Relaxed surfaces of V2ScTe3 (P6322)

Miller indices refer to the conventional cell with roughly a = 7.1 Å, c = 6.5 Å. A slab's termination, or an adsorbate's site, needn't be the most stable one. Unless it was free, the lattice is the bulk crystal's, which may come from another functional.

A (11-20) slab with H added as an adsorbate (1 H, 6 Sc, 18 Te and 12 V atoms, net moment 18.6 μB), relaxed in RPBE with the first 21 atoms held:
37
Lattice="6.4941 0 0 0 12.5506 0 0 0 24.6471" pbc="T T F"
Te 6.452 0.016 6.181
Te 6.27 4.188 6.19
Te 0.105 8.343 6.178
Sc 1.471 2.174 7.4
Sc 4.948 10.381 7.395
V 1.3 6.191 7.524
V 5.084 6.343 7.643
V 1.493 10.474 7.596
V 4.911 2.086 7.721
Te 3.182 8.296 8.535
Te 3.219 4.265 8.582
Te 3.205 12.541 8.651
Te 6.348 10.498 9.929
Te 0.115 2.053 9.968
Te 0.046 6.269 9.983
V 4.871 0.098 11.074
Sc 4.871 4.136 11.074
V 1.624 4.204 11.074
V 4.871 8.29 11.074
Sc 1.624 8.476 11.074
V 1.624 12.454 11.074
Te 3.13 2.054 12.173
Te 3.2 6.265 12.151
Te 3.383 10.492 12.311
Te 0.033 0.008 13.45
Te 0.027 4.255 13.566
Te 0.047 8.26 13.563
V 4.818 2.073 14.419
V 4.651 6.329 14.491
V 1.951 6.194 14.608
Sc 1.772 2.148 14.742
V 1.591 10.459 14.673
Sc 4.937 10.388 14.918
Te 3.462 4.181 15.938
H 0.21 10.488 15.863
Te 3.284 0.02 15.973
Te 3.155 8.333 15.962

A (11-20) slab (6 Sc, 18 Te and 12 V atoms, net moment 19.3 μB), relaxed in RPBE with the first 21 atoms held:
36
Lattice="6.4941 0 0 0 12.5506 0 0 0 24.6471" pbc="T T F"
Te 6.452 0.016 6.181
Te 6.27 4.188 6.19
Te 0.105 8.343 6.178
Sc 1.471 2.174 7.4
Sc 4.948 10.381 7.395
V 1.3 6.191 7.524
V 5.084 6.343 7.643
V 1.493 10.474 7.596
V 4.911 2.086 7.721
Te 3.182 8.296 8.535
Te 3.219 4.265 8.582
Te 3.205 12.541 8.651
Te 6.348 10.498 9.929
Te 0.115 2.053 9.968
Te 0.046 6.269 9.983
V 4.871 0.098 11.074
Sc 4.871 4.136 11.074
V 1.624 4.204 11.074
V 4.871 8.29 11.074
Sc 1.624 8.476 11.074
V 1.624 12.454 11.074
Te 3.13 2.051 12.178
Te 3.2 6.269 12.163
Te 3.396 10.498 12.215
Te 0.044 12.542 13.494
Te 0.031 4.264 13.566
Te 0.066 8.296 13.61
V 4.829 2.081 14.427
V 4.662 6.347 14.5
V 1.939 6.201 14.62
V 1.747 10.468 14.552
Sc 1.778 2.172 14.751
Sc 4.787 10.379 14.755
Te 3.474 4.194 15.948
Te 3.284 0.012 15.964
Te 3.15 8.342 15.972
